Relaxed structures: Fm-3m LiBr(100) on P21/m HfSe3(001)

4 cells of LiBr(100) on 3 of HfSe3(001), with [001] along [100]; the film is strained by +2.6% and −1.2% in the plane and −0.2% along its normal. The learned potential PET-MAD placed the film on the substrate, for up to three pairs of terminations. DFT then relaxed up to 6 Å on each side of the interface, with the rest of the substrate held and the rest of the film rigid, and the same atoms of each slab alone.

The interface (28 Br, 18 Hf, 28 Li and 54 Se atoms), relaxed in r2SCAN+rVV10:
128
Lattice="0 5.3766 0 -11.1691 0 0 0 0 60.48" pbc="T T F"
Se -10.245 2.143 7.883
Se -6.521 2.143 7.883
Se -2.799 2.143 7.883
Se -10.237 5.163 7.862
Se -6.514 5.163 7.862
Se -2.791 5.163 7.862
Hf -8.38 0.96 9.483
Hf -4.656 0.96 9.483
Hf -0.933 0.96 9.483
Se -8.377 3.65 10.473
Se -4.654 3.65 10.473
Se -0.93 3.65 10.473
Se -10.239 0.956 11.453
Se -6.516 0.956 11.453
Se -2.793 0.956 11.453
Hf -10.238 3.645 12.44
Hf -6.515 3.645 12.44
Hf -2.792 3.645 12.44
Se -8.377 2.452 14.038
Se -4.654 2.452 14.038
Se -0.931 2.452 14.038
Se -8.377 4.816 14.07
Se -4.654 4.816 14.07
Se -0.931 4.816 14.07
Se -10.238 1.014 17.28
Se -6.515 1.014 17.28
Se -2.792 1.014 17.28
Se -10.238 3.378 17.312
Se -6.515 3.378 17.312
Se -2.792 3.378 17.312
Hf -8.377 2.184 18.91
Hf -4.654 2.184 18.91
Hf -0.931 2.184 18.91
Se -8.377 4.875 19.889
Se -4.654 4.875 19.889
Se -0.931 4.875 19.889
Se -10.238 2.185 20.876
Se -6.515 2.185 20.876
Se -2.792 2.185 20.876
Hf -10.238 4.876 21.855
Hf -6.515 4.876 21.855
Hf -2.792 4.876 21.855
Se -8.377 0.67 23.485
Se -4.654 0.67 23.485
Se -0.931 0.67 23.485
Se -8.377 3.683 23.453
Se -4.654 3.683 23.453
Se -0.931 3.683 23.453
Se -10.238 2.244 26.696
Se -6.515 2.244 26.696
Se -2.792 2.244 26.696
Se -10.238 4.609 26.728
Se -6.515 4.609 26.728
Se -2.792 4.609 26.728
Hf -8.377 3.415 28.325
Hf -4.654 3.415 28.325
Hf -0.931 3.415 28.325
Se -8.377 0.72 29.305
Se -4.653 0.743 29.305
Se -0.93 0.72 29.305
Se -10.238 3.412 30.292
Se -6.516 3.416 30.292
Se -2.791 3.416 30.291
Hf -10.238 0.709 31.271
Hf -6.516 0.736 31.274
Hf -2.79 0.736 31.273
Se -4.65 4.84 32.745
Se -8.404 1.957 32.804
Se -0.905 1.954 32.808
Se -4.656 1.813 33.039
Se -8.341 4.974 32.969
Se -0.962 4.971 32.963
Br -7.456 1.753 36.325
Br -1.905 1.752 36.322
Br -10.264 4.432 36.288
Br -4.683 4.439 36.338
Li -10.27 1.744 36.501
Li -4.687 1.756 36.454
Li -7.465 4.448 36.477
Li -1.871 4.446 36.48
Li -7.465 1.752 39.01
Li -1.914 1.753 39.007
Li -10.261 4.438 39.001
Li -4.679 4.443 39.009
Br -10.266 1.749 39.071
Br -4.681 1.751 39.076
Br -7.48 4.439 39.074
Br -1.882 4.439 39.073
Li -10.266 1.75 41.768
Br -7.473 1.75 41.768
Li -4.681 1.75 41.768
Br -1.889 1.75 41.768
Br -10.266 4.439 41.768
Li -7.473 4.439 41.768
Br -4.681 4.439 41.768
Li -1.889 4.439 41.768
Br -10.266 1.75 44.484
Li -7.473 1.75 44.484
Br -4.681 1.75 44.484
Li -1.889 1.75 44.484
Li -10.266 4.439 44.484
Br -7.473 4.439 44.484
Li -4.681 4.439 44.484
Br -1.889 4.439 44.484
Li -10.266 1.75 47.2
Br -7.473 1.75 47.2
Li -4.681 1.75 47.2
Br -1.889 1.75 47.2
Br -10.266 4.439 47.2
Li -7.473 4.439 47.2
Br -4.681 4.439 47.2
Li -1.889 4.439 47.2
Br -10.265 1.749 49.872
Br -4.681 1.749 49.872
Br -7.473 4.437 49.872
Br -1.889 4.437 49.872
Li -7.457 1.756 49.956
Li -1.873 1.756 49.956
Li -10.249 4.444 49.956
Li -4.665 4.444 49.956
Li -10.263 1.754 52.428
Li -4.678 1.754 52.428
Li -7.471 4.442 52.428
Li -1.886 4.442 52.428
Br -7.47 1.75 52.659
Br -1.886 1.75 52.659
Br -10.263 4.439 52.659
Br -4.678 4.439 52.659

The strained slab of Fm-3m LiBr(100) alone (28 Br and 28 Li atoms), relaxed in r2SCAN+rVV10:
56
Lattice="0 5.3766 0 -11.1691 0 0 0 0 30.24" pbc="T T F"
Br -7.468 1.754 6.945
Br -1.887 1.75 6.945
Br -10.261 4.439 6.945
Br -4.677 4.439 6.945
Li -10.282 1.756 7.184
Li -4.692 1.761 7.186
Li -7.482 4.441 7.184
Li -1.911 4.46 7.186
Li -7.472 1.76 9.636
Li -1.885 1.758 9.64
Li -10.258 4.445 9.63
Li -4.676 4.447 9.64
Br -10.265 1.753 9.734
Br -4.68 1.755 9.734
Br -7.473 4.442 9.734
Br -1.889 4.442 9.734
Li -10.267 1.753 12.405
Br -7.474 1.753 12.405
Li -4.682 1.753 12.405
Br -1.89 1.753 12.405
Br -10.267 4.441 12.405
Li -7.474 4.441 12.405
Br -4.682 4.441 12.405
Li -1.89 4.441 12.405
Br -10.267 1.753 15.121
Li -7.474 1.753 15.121
Br -4.682 1.753 15.121
Li -1.89 1.753 15.121
Li -10.267 4.441 15.121
Br -7.474 4.441 15.121
Li -4.682 4.441 15.121
Br -1.89 4.441 15.121
Li -10.267 1.753 17.836
Br -7.474 1.753 17.836
Li -4.682 1.753 17.836
Br -1.89 1.753 17.836
Br -10.267 4.441 17.836
Li -7.474 4.441 17.836
Br -4.682 4.441 17.836
Li -1.89 4.441 17.836
Br -10.266 1.751 20.509
Br -4.682 1.751 20.509
Br -7.474 4.439 20.509
Br -1.889 4.439 20.509
Li -7.458 1.758 20.593
Li -1.873 1.758 20.593
Li -10.25 4.447 20.593
Li -4.666 4.447 20.593
Li -10.264 1.756 23.064
Li -4.679 1.756 23.064
Li -7.472 4.444 23.064
Li -1.887 4.444 23.064
Br -7.471 1.752 23.295
Br -1.887 1.752 23.295
Br -10.264 4.441 23.295
Br -4.679 4.441 23.295
